Relaxed structures from a DFT study of interstitial H in amorphous In-Ga oxide (In:Ga = 3:1)

They can include metastable forms and reference structures, such as a clean host or a free molecule. Learned potentials proposed many of the starting structures, and made any amorphous part.

A periodic cell (Ga18HIn54O108, charge +1), relaxed in r2SCAN:
181
Lattice="13.2457 0 0 0 13.2457 0 0 0 13.2457" pbc="T T T"
O 8.233 6.978 0.045
O 10.04 4.961 0.099
In 3.651 8.247 0.068
O 5.858 11.776 0.104
O 1.86 11.346 0.265
In 13.04 11.371 0.255
O 3.665 0.089 0.432
O 6.524 1.196 0.393
Ga 7.187 8.438 0.384
H 6.551 11.168 0.407
In 12.869 1.712 0.627
In 12.079 4.985 0.585
O 11.428 10.041 0.735
O 3.456 6.166 0.928
O 6.519 3.805 1.042
O 3.815 3.202 1.063
In 8.138 5.195 1.078
O 11.883 13.154 1.092
In 9.728 0.407 1.213
O 9.063 2.44 1.43
O 1.01 5.092 1.489
O 1.385 1.276 1.653
In 12.227 8.197 1.7
In 5.324 13.207 1.743
In 9.349 10.132 1.784
O 8.55 12.091 1.83
O 1.042 8.48 1.882
In 2.175 12.543 1.94
Ga 7.27 2.356 2.035
O 12.207 3.293 1.969
O 3.981 8.854 2.006
In 4.833 4.941 2.068
O 7.38 9.1 2.077
O 11.834 6.192 2.319
O 6.62 6.078 2.447
O 0.315 11.539 2.511
In 2.049 6.799 2.581
In 2.911 2.343 2.695
O 10.319 8.403 2.756
O 9.369 4.94 2.945
O 5.68 11.554 2.97
O 6.692 0.892 3.088
Ga 0.184 4.338 3.138
Ga 4.488 10.179 3.106
O 3.595 0.445 3.181
In 10.385 3 3.22
In 11.913 12.627 3.23
O 10.367 0.856 3.318
Ga 10.316 6.522 3.392
O 10.604 11.027 3.487
O 2.919 11.15 3.52
O 3.648 5.965 3.642
In 1.118 9.899 3.643
O 7.205 3.298 3.734
O 4.386 3.463 3.707
In 7.585 12.186 3.713
O 1.571 3.212 3.97
In 7.008 8.411 3.954
O 0.877 5.794 4.092
O 12.632 8.678 4.054
In 7.527 5.281 4.191
O 8.665 7.144 4.326
Ga 10.987 9.434 4.277
O 12.296 3.518 4.424
O 7.908 10.251 4.563
O 5.12 9.302 4.676
In 5.688 2.221 4.77
O 2.092 8.402 4.786
O 12.562 0.346 4.955
In 3.974 7.453 5.088
In 3.373 12.667 5.074
In 2.98 4.408 5.172
O 11.098 6.285 5.16
O 6.051 6.802 5.209
O 9.829 2.914 5.308
In 0.429 2.11 5.449
O 5.265 0.261 5.498
In 0.042 7.051 5.452
O 0.852 10.897 5.595
O 8.506 12.825 5.589
In 10.414 0.866 5.903
O 10.325 9.192 5.95
O 1.976 0.681 6.091
In 11.465 4.285 6.104
O 8.108 5.337 6.291
O 2.815 6.1 6.326
In 9.488 7.23 6.273
O 4.335 3.202 6.387
In 8.787 10.695 6.369
O 6.796 2.39 6.616
O 3.448 11.191 6.611
In 0.022 12.449 6.617
In 1.962 9.486 6.727
In 6.847 0.165 6.813
O 1.586 3.402 6.752
In 5.211 10.021 6.806
O 12.086 2.127 6.91
Ga 6.728 6.469 6.925
O 11.129 12.3 6.895
O 0.244 8.358 7.017
In 8.635 3.361 7.054
O 12.919 5.536 7.123
O 3.908 8.416 7.093
O 7.656 8.006 7.347
O 6.816 11.191 7.284
In 3.005 1.992 7.622
O 9.385 1.482 7.757
Ga 5.771 3.625 7.752
O 5.472 5.519 7.827
O 10.398 4.28 7.881
Ga 0.938 4.512 8.084
In 3.631 6.525 8.169
O 10.306 7.37 8.2
In 11.936 8.682 8.283
O 9.4 10.336 8.326
O 4.038 0.4 8.516
O 0.909 12.515 8.5
Ga 10.686 11.627 8.573
In 3.029 11.889 8.629
O 6.759 0.211 8.84
In 11.198 2.369 8.818
O 7.455 3.861 8.753
O 4.743 2.801 9.003
In 11.489 5.708 9.038
O 4.715 10.488 9.015
O 12.153 10.573 8.98
O 2.357 5.164 9.098
O 2.099 9.806 9.059
O 12.824 4.037 9.333
In 8.624 8.386 9.271
O 1.915 2.371 9.503
In 6.493 11.456 9.576
O 12.658 7.307 9.704
O 10.204 12.982 9.677
In 8.482 1.004 9.791
Ga 5.141 1.11 9.931
O 4.34 7.546 9.862
Ga 3.693 9.252 9.998
O 9.584 2.735 10.227
Ga 8.376 4.632 10.154
O 7.738 6.56 10.163
In 0.563 10.875 10.23
In 0.933 0.632 10.251
O 12.227 1.372 10.306
O 7.483 9.789 10.344
In 3.477 3.835 10.363
O 10.108 5.322 10.537
O 2.254 12.207 10.644
O 6.782 1.557 10.995
O 9.988 8.574 10.978
O 5.132 12.668 10.969
In 5.881 6.683 11.056
In 0.264 3.461 11.202
O 7.856 12.332 11.19
Ga 11.139 13.083 11.281
O 5.094 4.814 11.353
O 4.293 2.093 11.45
Ga 8.661 10.669 11.524
In 0.174 7.468 11.59
O 12.846 12.359 11.573
O 13.079 9.596 11.731
O 10.432 11.171 11.667
O 3.625 9.738 11.761
O 7.934 4.109 11.923
O 2.222 3.982 12.047
In 9.831 6.73 12.021
Ga 11.207 9.491 12.099
O 0.984 1.603 12.185
O 0.068 5.432 12.183
In 3.566 11.768 12.237
Ga 6.553 13.227 12.177
In 9.829 3.048 12.301
In 6.074 3.124 12.291
O 2.083 7.22 12.306
O 10.035 0.864 12.426
O 11.942 3.115 12.594
O 5.677 7.924 12.721
In 2.87 1.972 12.945
O 11.64 7.605 12.896
Ga 1.992 5.485 13.099
O 8.346 9.845 13.128

A periodic cell (Ga18HIn54O108, charge +1), relaxed in HSE06:
181
Lattice="13.2457 0 0 0 13.2457 0 0 0 13.2457" pbc="T T T"
O 8.241 6.942 0.04
O 10.045 4.933 0.085
In 3.666 8.25 0.072
O 5.816 11.775 0.098
O 1.83 11.375 0.268
In 13.019 11.399 0.274
O 3.649 0.093 0.427
O 6.5 1.182 0.376
Ga 7.205 8.406 0.388
H 6.487 11.15 0.399
In 12.878 1.719 0.622
In 12.071 4.97 0.609
O 11.45 10.039 0.72
O 3.462 6.175 0.947
O 6.523 3.782 1.017
O 3.775 3.217 1.084
In 8.143 5.164 1.07
O 11.901 13.175 1.113
In 9.747 0.416 1.226
O 9.057 2.422 1.469
O 1.021 5.092 1.519
O 1.387 1.284 1.644
In 12.223 8.201 1.695
In 5.309 13.212 1.731
In 9.35 10.134 1.776
O 8.578 12.096 1.838
O 1.023 8.467 1.924
In 2.163 12.55 1.943
Ga 7.264 2.356 2.043
O 12.214 3.293 1.974
O 3.983 8.905 1.977
In 4.824 4.931 2.075
O 7.405 9.062 2.079
O 11.816 6.208 2.302
O 6.621 6.026 2.431
O 0.319 11.549 2.535
In 2.035 6.79 2.6
In 2.899 2.342 2.706
O 10.327 8.412 2.744
O 9.376 4.936 2.937
O 5.676 11.566 2.953
O 6.674 0.893 3.074
Ga 4.478 10.197 3.111
O 3.578 0.447 3.172
In 10.392 2.993 3.228
Ga 0.197 4.333 3.156
In 11.924 12.637 3.247
O 10.393 0.86 3.323
Ga 10.313 6.527 3.39
O 10.627 11.029 3.455
O 2.912 11.167 3.534
O 3.642 5.97 3.645
O 7.186 3.305 3.735
O 4.378 3.457 3.715
In 1.111 9.902 3.659
In 7.576 12.201 3.695
O 1.578 3.217 3.989
In 7.023 8.434 3.97
O 0.853 5.809 4.105
O 12.626 8.687 4.085
In 7.541 5.284 4.174
O 8.67 7.144 4.322
Ga 10.981 9.445 4.264
O 12.301 3.515 4.429
O 7.888 10.276 4.542
O 5.117 9.312 4.671
In 5.69 2.237 4.781
O 2.111 8.422 4.789
O 12.58 0.348 4.969
In 3.981 7.46 5.083
In 3.372 12.688 5.072
In 2.999 4.402 5.182
O 11.095 6.28 5.162
O 6.067 6.835 5.202
O 9.841 2.901 5.311
O 5.256 0.283 5.497
In 0.437 2.113 5.466
In 0.003 7.053 5.454
O 0.83 10.879 5.619
O 8.488 12.819 5.586
In 10.424 0.871 5.921
O 10.264 9.209 5.902
O 1.989 0.695 6.09
In 11.474 4.273 6.106
O 8.11 5.316 6.259
O 2.872 6.094 6.317
In 9.51 7.248 6.271
O 4.342 3.198 6.394
In 8.743 10.689 6.355
O 6.802 2.386 6.624
O 3.423 11.213 6.614
In 0.024 12.442 6.622
In 1.956 9.48 6.722
In 6.835 0.155 6.802
O 1.595 3.402 6.763
In 5.163 10.044 6.796
O 12.093 2.145 6.912
Ga 6.752 6.456 6.903
O 11.151 12.331 6.913
In 8.642 3.358 7.049
O 0.264 8.326 7.03
O 12.916 5.514 7.135
O 3.895 8.429 7.092
O 6.779 11.176 7.26
O 7.71 7.96 7.355
In 3.014 1.998 7.623
O 9.397 1.488 7.752
Ga 5.782 3.626 7.757
O 5.488 5.522 7.807
O 10.408 4.269 7.873
Ga 0.942 4.502 8.099
In 3.652 6.522 8.16
O 10.36 7.386 8.189
O 9.371 10.348 8.292
In 12.021 8.636 8.364
O 4.023 0.406 8.526
O 0.905 12.525 8.5
Ga 10.674 11.607 8.557
In 3.013 11.9 8.634
O 7.472 3.883 8.739
O 6.773 0.18 8.823
In 11.205 2.358 8.815
O 4.753 2.803 9.006
In 11.478 5.683 9.036
O 4.7 10.504 9.02
O 12.144 10.555 8.977
O 2.382 5.157 9.082
O 2.087 9.831 9.064
In 8.652 8.391 9.267
O 12.833 4.028 9.362
O 1.93 2.375 9.497
In 6.486 11.449 9.575
O 12.691 7.229 9.735
O 10.159 12.932 9.686
In 8.478 0.994 9.77
Ga 5.129 1.108 9.934
O 4.322 7.559 9.854
Ga 3.676 9.268 9.997
In 0.935 0.659 10.244
O 9.609 2.688 10.214
Ga 8.336 4.685 10.15
O 7.704 6.577 10.153
In 0.544 10.905 10.232
O 12.212 1.304 10.267
O 7.506 9.797 10.324
In 3.49 3.839 10.362
O 10.08 5.334 10.522
O 2.232 12.226 10.645
O 6.774 1.545 10.968
In 5.857 6.698 11.046
O 10.007 8.538 10.967
O 5.111 12.671 10.964
In 0.291 3.507 11.23
O 7.824 12.319 11.207
O 5.121 4.813 11.325
Ga 11.131 13.085 11.263
O 4.298 2.11 11.459
Ga 8.645 10.675 11.537
In 0.181 7.463 11.619
O 12.825 12.346 11.594
O 13.068 9.572 11.675
O 10.415 11.153 11.671
O 3.622 9.745 11.764
O 7.95 4.081 11.897
O 2.24 4.013 12.043
In 9.852 6.721 12.034
Ga 11.211 9.491 12.083
O 0.993 1.638 12.173
O 0.074 5.438 12.238
In 3.537 11.772 12.236
Ga 6.525 13.222 12.17
In 9.855 3.043 12.254
In 6.096 3.117 12.266
O 2.079 7.229 12.346
O 10.064 0.87 12.448
O 11.959 3.112 12.586
O 5.686 7.918 12.718
In 2.879 1.982 12.949
O 11.642 7.61 12.897
Ga 2.002 5.492 13.13
O 8.356 9.818 13.13

A periodic cell (Ga18HIn54O108, charge +1), relaxed in r2SCAN:
181
Lattice="13.2457 0 0 0 13.2457 0 0 0 13.2457" pbc="T T T"
O 8.242 6.981 0.046
O 10.048 4.951 0.08
In 3.634 8.272 0.089
O 5.855 11.773 0.101
In 13.057 11.351 0.249
O 1.88 11.367 0.263
O 3.667 0.111 0.432
O 6.583 1.17 0.402
Ga 7.198 8.447 0.387
H 6.529 11.155 0.422
In 12.869 1.733 0.639
In 12.086 4.987 0.605
O 11.414 10.059 0.712
O 3.446 6.176 0.936
In 9.676 0.384 1.069
O 3.86 3.207 1.067
O 6.578 3.778 1.061
In 8.158 5.198 1.083
O 11.798 13.236 1.145
O 1.001 5.081 1.493
O 1.408 1.316 1.62
O 9.112 2.341 1.584
In 12.221 8.229 1.696
In 5.314 13.224 1.733
In 9.346 10.154 1.795
O 8.557 12.123 1.848
O 1.031 8.499 1.893
O 12.196 3.299 2.017
O 3.959 8.858 2.032
In 2.148 12.566 1.95
Ga 7.298 2.351 2.097
In 4.832 4.954 2.075
O 7.379 9.114 2.077
O 11.805 6.232 2.291
O 6.617 6.069 2.443
O 0.281 11.514 2.432
In 2.031 6.812 2.578
In 2.933 2.356 2.698
O 10.313 8.434 2.756
O 9.372 4.949 2.944
O 5.654 11.557 2.95
O 6.65 0.903 3.108
Ga 4.448 10.2 3.121
O 3.576 0.45 3.18
Ga 0.202 4.313 3.162
In 11.917 12.647 3.249
In 10.393 2.969 3.279
Ga 10.29 6.561 3.361
O 10.601 11.04 3.474
O 2.885 11.174 3.541
O 10.425 0.855 3.685
O 4.397 3.488 3.718
O 3.627 5.983 3.651
In 1.083 9.952 3.683
In 7.536 12.197 3.716
O 7.224 3.299 3.784
O 1.598 3.229 3.971
In 6.981 8.434 3.953
O 0.842 5.81 4.078
O 12.623 8.711 4.066
In 7.531 5.291 4.199
O 8.637 7.164 4.307
Ga 10.979 9.461 4.289
O 12.338 3.498 4.501
O 7.896 10.266 4.559
O 13.098 0.229 4.694
O 5.097 9.318 4.681
In 5.677 2.244 4.797
O 2.054 8.421 4.808
O 11.082 6.383 5.127
In 3.947 7.475 5.094
In 3.326 12.705 5.094
In 2.973 4.426 5.182
O 6.032 6.812 5.206
O 9.853 3.045 5.354
O 5.231 0.289 5.503
In 0.461 2.082 5.452
In 0.112 7.115 5.451
O 8.396 12.839 5.586
O 0.816 10.924 5.657
In 10.273 0.832 5.863
In 11.414 4.473 6.007
O 10.299 9.218 5.952
O 2.079 0.75 6.187
O 8.12 5.377 6.311
O 2.767 6.122 6.332
In 9.447 7.292 6.26
O 4.33 3.255 6.405
In 8.788 10.749 6.357
O 6.787 2.421 6.641
O 3.448 11.208 6.615
In 13.189 12.556 6.609
O 11.013 12.173 6.747
In 6.78 0.181 6.842
O 1.553 3.42 6.763
In 1.94 9.536 6.762
In 5.2 10.03 6.815
O 12.168 1.542 6.911
Ga 6.712 6.491 6.922
In 8.645 3.383 7.085
O 12.906 5.585 7.107
O 0.259 8.356 7.064
O 3.892 8.43 7.094
O 7.623 8.036 7.348
O 6.797 11.203 7.296
O 9.342 1.459 7.705
In 3.021 2.032 7.654
Ga 5.764 3.662 7.754
O 10.513 4.164 7.841
O 5.457 5.553 7.835
Ga 0.936 4.57 8.064
In 3.613 6.553 8.17
O 10.281 7.335 8.193
In 11.929 8.636 8.304
O 9.348 10.34 8.332
O 4.062 0.42 8.542
Ga 10.679 11.597 8.505
O 0.876 12.501 8.508
In 3.018 11.926 8.614
In 11.239 2.23 8.719
O 7.453 3.925 8.746
O 6.769 0.214 8.863
O 4.761 2.827 9.02
In 11.466 5.649 9.039
O 4.694 10.506 9.022
O 12.122 10.544 8.97
O 2.359 5.179 9.104
O 2.086 9.816 9.067
O 12.848 4.019 9.305
In 8.608 8.415 9.259
O 1.945 2.383 9.542
In 6.481 11.457 9.576
O 10.27 12.993 9.594
O 12.615 7.256 9.726
In 8.502 0.974 9.807
O 4.313 7.568 9.872
Ga 5.155 1.125 9.951
Ga 3.673 9.279 10.008
O 9.641 2.683 10.123
Ga 8.281 4.736 10.157
O 7.695 6.608 10.175
In 0.545 10.897 10.198
In 0.961 0.638 10.255
O 12.257 1.376 10.307
In 3.498 3.858 10.381
O 7.456 9.788 10.364
O 10.062 5.303 10.535
O 2.261 12.212 10.639
O 6.798 1.561 11.003
O 9.973 8.587 10.969
O 5.143 12.675 10.981
In 5.837 6.726 11.078
In 0.29 3.464 11.181
O 7.877 12.341 11.184
Ga 11.165 13.094 11.228
O 5.126 4.825 11.368
O 4.313 2.11 11.472
Ga 8.66 10.664 11.516
In 0.171 7.472 11.59
O 10.427 11.192 11.642
O 12.848 12.361 11.598
O 13.077 9.604 11.706
O 3.627 9.749 11.774
O 7.948 4.094 11.894
In 9.847 6.745 12.022
In 9.903 3.121 12.134
O 2.235 3.998 12.057
Ga 11.205 9.512 12.079
O 0.985 1.615 12.186
O 0.069 5.436 12.187
In 3.573 11.784 12.239
Ga 6.565 13.222 12.178
O 10.023 0.902 12.329
In 6.096 3.112 12.317
O 2.077 7.236 12.318
O 11.97 3.134 12.597
O 5.669 7.943 12.753
O 11.637 7.628 12.883
In 2.869 1.989 12.954
Ga 1.982 5.498 13.105
O 8.356 9.859 13.134

A periodic cell (Ga18HIn54O108, charge +1), relaxed in HSE06:
181
Lattice="13.2457 0 0 0 13.2457 0 0 0 13.2457" pbc="T T T"
O 8.244 6.947 0.035
O 10.051 4.927 0.063
In 3.646 8.277 0.092
O 5.804 11.767 0.092
O 1.853 11.397 0.267
In 13.038 11.373 0.273
O 3.652 0.12 0.427
O 6.565 1.147 0.38
Ga 7.212 8.418 0.386
H 6.454 11.129 0.408
In 12.873 1.74 0.634
In 12.075 4.971 0.628
O 11.433 10.055 0.698
In 9.678 0.378 1.038
O 6.605 3.746 1.037
O 3.448 6.184 0.956
O 3.826 3.221 1.09
In 8.164 5.176 1.081
O 11.795 0.021 1.175
O 1.008 5.079 1.52
O 1.403 1.323 1.615
O 9.118 2.291 1.652
In 12.213 8.233 1.69
In 5.303 13.229 1.718
In 9.345 10.153 1.788
O 1.009 8.485 1.932
O 8.583 12.126 1.853
O 12.199 3.3 2.023
O 3.956 8.905 2.005
In 2.138 12.575 1.954
Ga 7.302 2.353 2.12
In 4.817 4.946 2.089
O 7.4 9.072 2.076
O 11.784 6.247 2.271
O 6.612 6.013 2.433
O 0.281 11.525 2.447
In 2.013 6.801 2.593
In 2.921 2.354 2.708
O 10.318 8.442 2.746
O 9.376 4.947 2.931
O 5.652 11.57 2.932
O 6.634 0.903 3.096
Ga 4.439 10.219 3.121
O 3.562 0.452 3.172
Ga 0.212 4.309 3.179
In 10.408 2.952 3.3
In 11.928 12.661 3.272
Ga 10.286 6.565 3.36
O 10.623 11.046 3.439
O 2.877 11.189 3.552
O 4.388 3.481 3.726
O 3.616 5.988 3.655
In 1.078 9.954 3.696
In 7.53 12.211 3.7
O 10.472 0.862 3.762
O 7.203 3.307 3.791
O 1.608 3.237 3.988
In 6.988 8.449 3.963
O 0.814 5.825 4.087
O 12.613 8.726 4.093
In 7.551 5.292 4.187
O 8.641 7.164 4.304
Ga 10.969 9.477 4.275
O 12.35 3.494 4.508
O 7.866 10.284 4.532
O 13.138 0.223 4.707
O 5.085 9.327 4.674
In 5.676 2.259 4.814
O 2.054 8.427 4.816
O 11.081 6.375 5.128
In 3.945 7.483 5.089
In 3.333 12.726 5.092
In 2.991 4.42 5.193
O 6.042 6.848 5.198
O 9.858 3.074 5.355
In 0.08 7.128 5.447
O 5.232 0.308 5.506
In 0.471 2.082 5.466
O 8.387 12.814 5.589
O 0.8 10.898 5.672
In 10.289 0.826 5.888
O 10.232 9.234 5.902
In 11.426 4.466 6.009
O 2.103 0.768 6.186
O 8.123 5.369 6.285
O 2.824 6.114 6.325
In 9.47 7.299 6.259
In 8.718 10.718 6.348
O 4.342 3.253 6.413
O 6.796 2.42 6.65
O 3.42 11.232 6.619
In 13.21 12.544 6.606
In 6.783 0.177 6.831
O 1.565 3.421 6.774
In 1.929 9.529 6.763
In 5.146 10.052 6.803
O 11.069 12.203 6.764
O 12.169 1.583 6.902
Ga 6.732 6.489 6.901
In 8.656 3.383 7.08
O 12.907 5.565 7.118
O 0.269 8.331 7.076
O 3.873 8.443 7.093
O 6.755 11.183 7.276
O 7.674 8.004 7.353
O 9.35 1.46 7.691
In 3.033 2.04 7.656
Ga 5.778 3.665 7.76
O 10.528 4.154 7.838
O 5.474 5.561 7.816
Ga 0.942 4.56 8.08
In 3.634 6.55 8.161
O 10.33 7.348 8.184
O 9.331 10.346 8.294
In 12.001 8.596 8.382
Ga 10.678 11.574 8.48
O 0.876 12.512 8.507
O 4.047 0.428 8.557
In 3.004 11.938 8.621
In 11.247 2.219 8.708
O 7.472 3.955 8.727
O 6.784 0.179 8.844
O 4.771 2.832 9.023
In 11.461 5.627 9.037
O 4.676 10.52 9.026
O 12.116 10.524 8.978
O 2.386 5.174 9.09
O 2.072 9.84 9.071
O 12.863 4.017 9.338
In 8.634 8.424 9.254
O 1.964 2.388 9.539
In 6.468 11.449 9.572
O 10.229 12.939 9.596
In 8.499 0.95 9.793
O 12.645 7.188 9.757
O 4.295 7.58 9.865
Ga 5.144 1.126 9.954
Ga 3.654 9.293 10.008
O 9.668 2.628 10.1
In 0.968 0.666 10.248
Ga 8.245 4.789 10.15
O 7.664 6.633 10.167
In 0.529 10.924 10.206
O 12.248 1.308 10.266
O 7.479 9.803 10.341
In 3.515 3.864 10.381
O 10.039 5.31 10.522
O 2.238 12.231 10.642
O 6.788 1.548 10.973
O 9.992 8.553 10.956
O 5.122 12.675 10.973
In 5.813 6.739 11.069
In 0.319 3.509 11.21
O 7.851 12.334 11.198
Ga 11.161 13.092 11.203
O 5.154 4.826 11.344
O 4.321 2.129 11.482
Ga 8.644 10.673 11.528
In 0.175 7.468 11.619
O 12.826 12.348 11.625
O 13.066 9.582 11.659
O 10.409 11.176 11.65
O 3.617 9.756 11.777
O 7.965 4.068 11.856
In 9.863 6.737 12.03
In 9.931 3.133 12.07
O 2.255 4.028 12.055
Ga 11.207 9.512 12.064
O 0.994 1.651 12.178
O 0.075 5.442 12.242
In 3.545 11.789 12.241
Ga 6.534 13.212 12.168
O 10.043 0.911 12.326
In 6.125 3.101 12.293
O 2.07 7.245 12.357
O 11.982 3.132 12.587
O 5.674 7.942 12.746
O 11.635 7.631 12.883
In 2.879 2.002 12.957
Ga 1.989 5.505 13.135
O 8.363 9.833 13.133

A periodic cell (Ga18HIn54O108, charge -1), relaxed in r2SCAN:
181
Lattice="13.2457 0 0 0 13.2457 0 0 0 13.2457" pbc="T T T"
O 5.566 11.834 0.031
O 10.019 4.97 0.099
In 3.629 8.272 0.069
Ga 7.192 8.454 0.346
O 1.864 11.36 0.332
In 13.042 11.354 0.31
O 6.517 1.187 0.391
O 3.505 0.262 0.541
In 12.056 5.004 0.584
In 12.851 1.71 0.692
O 11.416 10.047 0.765
O 3.458 6.184 0.888
O 6.468 3.767 1.01
O 3.637 3.308 1.093
In 8.101 5.167 1.053
O 11.851 13.137 1.115
In 9.707 0.388 1.226
O 9.043 2.424 1.403
O 0.982 5.129 1.465
In 12.223 8.207 1.73
In 5.29 13.125 1.694
In 9.344 10.128 1.788
O 8.539 12.072 1.845
O 1.038 8.493 1.911
O 1.172 1.214 1.957
Ga 7.23 2.305 1.991
O 12.182 3.335 1.979
In 4.811 4.928 2.047
O 3.925 8.796 2.041
O 7.395 9.078 2.045
In 2.122 12.556 2.019
O 11.805 6.2 2.319
O 6.622 6.031 2.388
In 2.053 6.805 2.561
O 0.278 11.489 2.56
In 2.877 2.283 2.697
O 10.3 8.402 2.749
O 9.353 4.912 2.924
O 5.64 11.524 2.996
O 6.657 0.843 3.065
Ga 0.178 4.375 3.143
Ga 4.462 10.145 3.101
In 10.361 3.005 3.217
In 11.905 12.628 3.249
O 3.58 0.416 3.261
O 10.355 0.867 3.324
Ga 10.284 6.507 3.385
O 10.58 11.033 3.516
O 2.899 11.118 3.548
O 3.631 5.944 3.609
O 7.217 3.245 3.699
O 4.407 3.41 3.67
In 1.121 9.878 3.705
In 7.541 12.15 3.722
In 6.994 8.366 3.906
O 1.593 3.273 3.969
O 12.608 8.688 4.034
O 0.824 5.863 4.069
In 7.501 5.236 4.191
O 8.662 7.103 4.285
Ga 10.956 9.425 4.281
O 12.311 3.515 4.423
O 7.84 10.216 4.568
In 5.693 2.148 4.737
O 5.092 9.269 4.652
O 2.092 8.414 4.919
O 12.549 0.361 4.965
O 6.082 6.699 5.021
In 3.998 7.43 5.078
In 3.391 12.581 5.131
In 3.052 4.368 5.159
O 11.075 6.236 5.156
O 9.838 2.918 5.312
In 0.448 2.115 5.405
O 5.305 0.173 5.497
In 13.203 7.058 5.471
O 0.853 10.933 5.643
O 8.53 12.768 5.594
In 10.416 0.865 5.906
O 10.238 9.118 5.904
O 1.963 0.645 6.08
In 11.488 4.259 6.115
O 4.343 3.104 6.348
O 8.02 5.358 6.314
O 2.91 6.056 6.286
In 9.43 7.127 6.275
In 8.732 10.568 6.393
O 6.819 2.366 6.584
O 3.441 11.054 6.667
In 0.068 12.52 6.658
In 6.891 0.139 6.807
O 1.6 3.372 6.751
In 1.746 9.456 6.844
In 5.238 9.946 6.836
O 12.115 2.148 6.912
Ga 6.5 6.673 6.876
O 13.13 8.493 6.923
O 11.19 12.367 6.947
In 8.629 3.404 7.04
O 12.948 5.526 7.123
O 4.958 7.935 7.059
O 7.731 8.037 7.292
O 6.836 11.158 7.33
In 2.998 1.954 7.613
Ga 5.793 3.603 7.72
O 9.4 1.507 7.752
O 5.48 5.44 7.816
H 2.528 8.1 7.774
O 10.409 4.285 7.884
Ga 0.962 4.489 8.078
In 3.647 6.564 8.166
O 10.267 7.302 8.204
O 9.559 10.251 8.303
O 4.056 0.357 8.441
In 11.739 8.773 8.375
O 0.956 12.567 8.542
Ga 10.713 11.669 8.588
In 3.05 11.859 8.716
O 6.79 0.2 8.824
In 11.208 2.371 8.816
O 7.477 3.75 8.797
O 4.757 2.762 8.968
In 11.516 5.727 9.033
O 4.707 10.387 9.027
O 2.387 5.138 9.062
O 12.183 10.646 9.056
O 2.059 9.911 9.212
O 12.836 4.037 9.333
In 8.605 8.328 9.261
O 1.939 2.362 9.515
In 6.467 11.434 9.583
O 12.659 7.356 9.681
O 10.16 12.984 9.708
In 8.467 1.048 9.785
Ga 5.162 1.085 9.875
O 4.283 7.513 9.963
Ga 8.395 4.615 10.144
Ga 3.646 9.224 10.073
O 9.623 2.728 10.249
O 7.719 6.528 10.151
In 0.952 0.654 10.3
O 12.235 1.364 10.31
In 3.508 3.843 10.317
O 7.525 9.78 10.32
In 0.565 10.921 10.346
O 10.118 5.324 10.529
O 2.271 12.279 10.742
O 5.093 12.652 10.828
O 10.069 8.529 10.901
O 6.772 1.501 10.999
In 5.88 6.677 11.088
In 0.234 3.471 11.221
O 7.798 12.293 11.23
O 5.117 4.791 11.35
Ga 11.121 13.071 11.305
O 4.308 2.097 11.42
Ga 8.637 10.679 11.548
In 0.127 7.485 11.588
O 12.834 12.391 11.649
O 10.416 11.17 11.672
O 13.047 9.612 11.805
O 3.541 9.761 11.808
O 7.95 4.08 11.915
O 2.216 4.032 11.984
In 9.808 6.732 12.012
Ga 11.162 9.489 12.136
O 0.017 5.436 12.16
Ga 6.447 13.131 12.202
O 0.97 1.648 12.265
In 9.823 3.025 12.332
In 6.104 3.084 12.253
O 2.021 7.245 12.332
In 3.613 11.813 12.341
O 10.021 0.848 12.442
O 11.926 3.1 12.623
O 5.658 7.986 12.7
In 2.889 2.065 12.893
O 11.604 7.605 12.924
Ga 1.985 5.501 13.087
O 8.529 9.688 13.084
O 8.123 6.915 13.183
